Relaxed structures from a DFT study of these cases:
- Zn in place of one Rh atom in the top plane of the Rh(110) surface
- Zn in place of one Rh atom 1.2 Å below the Rh(110) surface
- Zn in place of one Rh atom 4.0 Å below the Rh(110) surface
- Zn in place of one Rh atom 5.2 Å below the Rh(110) surface

They can include metastable forms, forms that only their symmetry keeps from distorting, and reference structures, such as a clean host or a free molecule. Many lattices were held, and may come from another functional. Learned potentials proposed many of the starting structures, and made any amorphous part.

A slab (47 Rh and 1 Zn atoms), relaxed in rev-vdW-DF2 with the first 12 atoms held:
48
Lattice="8.0755 0 0 -2.6918 7.6136 0 0 0 22.9" pbc="T T F"
Rh 5.832 0.634 5.5
Rh 1.346 1.903 5.5
Rh 4.935 3.172 5.5
Rh 0.449 4.441 5.5
Rh 4.038 5.71 5.5
Rh -0.449 6.979 5.5
Rh 0 0 6.846
Rh 3.589 1.269 6.846
Rh -0.897 2.538 6.846
Rh 2.692 3.807 6.846
Rh -1.794 5.076 6.846
Rh 1.794 6.345 6.846
Rh 5.83 0.633 8.137
Rh 1.348 1.905 8.137
Rh 4.935 3.17 8.135
Rh 0.453 4.441 8.136
Rh 4.033 5.711 8.136
Rh -0.448 6.982 8.135
Rh 3.589 1.269 9.531
Rh 7.175 2.539 9.537
Rh 2.695 3.809 9.537
Rh -1.795 5.076 9.517
Rh 1.792 6.343 9.537
Rh -2.688 7.613 9.537
Rh 5.833 0.635 10.812
Rh 1.345 1.903 10.812
Rh 4.926 3.17 10.823
Rh 0.444 4.441 10.813
Rh 4.042 5.711 10.813
Rh -0.44 6.981 10.823
Rh 3.589 1.269 12.172
Rh -0.898 2.542 12.187
Rh 2.692 3.808 12.176
Rh -1.795 5.076 12.156
Rh 1.794 6.343 12.176
Rh -2.691 7.61 12.187
Rh 5.826 0.636 13.567
Rh 1.352 1.902 13.567
Rh 4.937 3.185 13.56
Rh 0.434 4.451 13.551
Rh 4.052 5.701 13.551
Rh -0.451 6.967 13.56
Rh -0.006 0.014 14.769
Rh 3.589 1.269 14.776
Rh -0.892 2.524 14.769
Rh 2.689 3.804 14.763
Rh 1.797 6.348 14.762
Zn -1.795 5.076 14.861

A slab (47 Rh and 1 Zn atoms), relaxed in rev-vdW-DF2 with the first 12 atoms held:
48
Lattice="8.0755 0 0 -2.6918 7.6136 0 0 0 22.9" pbc="T T F"
Rh 5.832 0.634 5.5
Rh 1.346 1.903 5.5
Rh 4.935 3.172 5.5
Rh 0.449 4.441 5.5
Rh 4.038 5.71 5.5
Rh -0.449 6.979 5.5
Rh 0 0 6.846
Rh 3.589 1.269 6.846
Rh -0.897 2.538 6.846
Rh 2.692 3.807 6.846
Rh -1.794 5.076 6.846
Rh 1.794 6.345 6.846
Rh 5.83 0.635 8.141
Rh 1.348 1.904 8.137
Rh 4.935 3.172 8.124
Rh 0.447 4.441 8.137
Rh 4.04 5.709 8.141
Rh -0.449 6.979 8.136
Rh 8.073 0 9.534
Rh 3.584 1.27 9.542
Rh 7.172 2.537 9.534
Rh 2.698 3.808 9.534
Rh -1.789 5.075 9.542
Rh 1.797 6.345 9.534
Rh 5.829 0.636 10.823
Rh 1.344 1.904 10.806
Rh 4.935 3.172 10.83
Rh 0.45 4.441 10.806
Rh 4.041 5.708 10.823
Rh -0.449 6.979 10.815
Rh 0.005 0 12.179
Rh 3.583 1.266 12.182
Rh -0.891 2.537 12.177
Rh 2.686 3.807 12.177
Rh -1.788 5.079 12.182
Rh 1.789 6.345 12.179
Rh 1.35 1.907 13.548
Rh 0.444 4.438 13.548
Rh 5.839 0.626 13.574
Zn 4.935 3.172 13.589
Rh 4.032 5.719 13.574
Rh -0.449 6.979 13.573
Rh 3.579 1.284 14.771
Rh -0.895 2.557 14.768
Rh 2.689 3.788 14.768
Rh -1.784 5.061 14.771
Rh 1.799 6.35 14.765
Rh 5.379 7.608 14.765

A slab (47 Rh and 1 Zn atoms), relaxed in rev-vdW-DF2 with the first 12 atoms held:
48
Lattice="8.0755 0 0 -2.6918 7.6136 0 0 0 22.9" pbc="T T F"
Rh 5.832 0.634 5.5
Rh 1.346 1.903 5.5
Rh 4.935 3.172 5.5
Rh 0.449 4.441 5.5
Rh 4.038 5.71 5.5
Rh -0.449 6.979 5.5
Rh 0 0 6.846
Rh 3.589 1.269 6.846
Rh -0.897 2.538 6.846
Rh 2.692 3.807 6.846
Rh -1.794 5.076 6.846
Rh 1.794 6.345 6.846
Rh 5.834 0.635 8.147
Rh 1.354 1.906 8.136
Rh 4.935 3.172 8.118
Rh 0.441 4.438 8.136
Rh 4.037 5.709 8.147
Rh -0.448 6.979 8.138
Rh 0.002 0.001 9.537
Rh 3.597 1.277 9.533
Rh 7.171 2.541 9.536
Rh 2.699 3.803 9.536
Rh 6.273 5.068 9.533
Rh 1.793 6.344 9.537
Rh 5.834 0.632 10.817
Rh 1.352 1.902 10.81
Rh 0.443 4.442 10.81
Rh 4.036 5.713 10.817
Rh -0.449 6.979 10.815
Zn 4.935 3.172 10.856
Rh 0.006 0.003 12.174
Rh 3.584 1.265 12.183
Rh -0.885 2.539 12.183
Rh 2.679 3.805 12.182
Rh -1.789 5.08 12.184
Rh 1.788 6.341 12.174
Rh 5.83 0.637 13.553
Rh 1.354 1.903 13.576
Rh 4.935 3.172 13.557
Rh 0.441 4.442 13.576
Rh 4.04 5.707 13.553
Rh -0.449 6.979 13.577
Rh 3.579 1.263 14.771
Rh 7.177 2.532 14.77
Rh 2.694 3.812 14.771
Rh -1.784 5.08 14.771
Rh 1.806 6.347 14.765
Rh 5.372 7.61 14.765

A slab (47 Rh and 1 Zn atoms), relaxed in rev-vdW-DF2 with the first 12 atoms held:
48
Lattice="8.0755 0 0 -2.6918 7.6136 0 0 0 22.9" pbc="T T F"
Rh 5.832 0.634 5.5
Rh 1.346 1.903 5.5
Rh 4.935 3.172 5.5
Rh 0.449 4.441 5.5
Rh 4.038 5.71 5.5
Rh -0.449 6.979 5.5
Rh 0 0 6.846
Rh 3.589 1.269 6.846
Rh -0.897 2.538 6.846
Rh 2.692 3.807 6.846
Rh -1.794 5.076 6.846
Rh 1.794 6.345 6.846
Rh 5.834 0.636 8.141
Rh 1.345 1.9 8.133
Rh 4.944 3.172 8.135
Rh 0.44 4.442 8.135
Rh 4.039 5.714 8.133
Rh -0.45 6.977 8.141
Rh 0 0 9.537
Rh 3.59 1.268 9.533
Rh -0.892 2.537 9.543
Zn 2.692 3.807 9.498
Rh 6.276 5.077 9.543
Rh 1.794 6.345 9.533
Rh 5.832 0.635 10.811
Rh 1.354 1.913 10.811
Rh 4.926 3.175 10.816
Rh 0.458 4.438 10.816
Rh 4.029 5.701 10.811
Rh -0.448 6.979 10.811
Rh 0 0 12.181
Rh 3.59 1.272 12.17
Rh -0.889 2.542 12.18
Rh 2.692 3.807 12.205
Rh 6.273 5.071 12.18
Rh 1.793 6.342 12.17
Rh 1.335 1.9 13.539
Rh 4.049 5.713 13.539
Rh 5.834 0.635 13.567
Rh 4.935 3.173 13.574
Rh 0.448 4.44 13.574
Rh -0.45 6.978 13.567
Rh 0 0 14.774
Rh 3.585 1.268 14.762
Rh 7.176 2.539 14.768
Rh 2.692 3.807 14.779
Rh -1.793 5.075 14.768
Rh 1.798 6.346 14.762
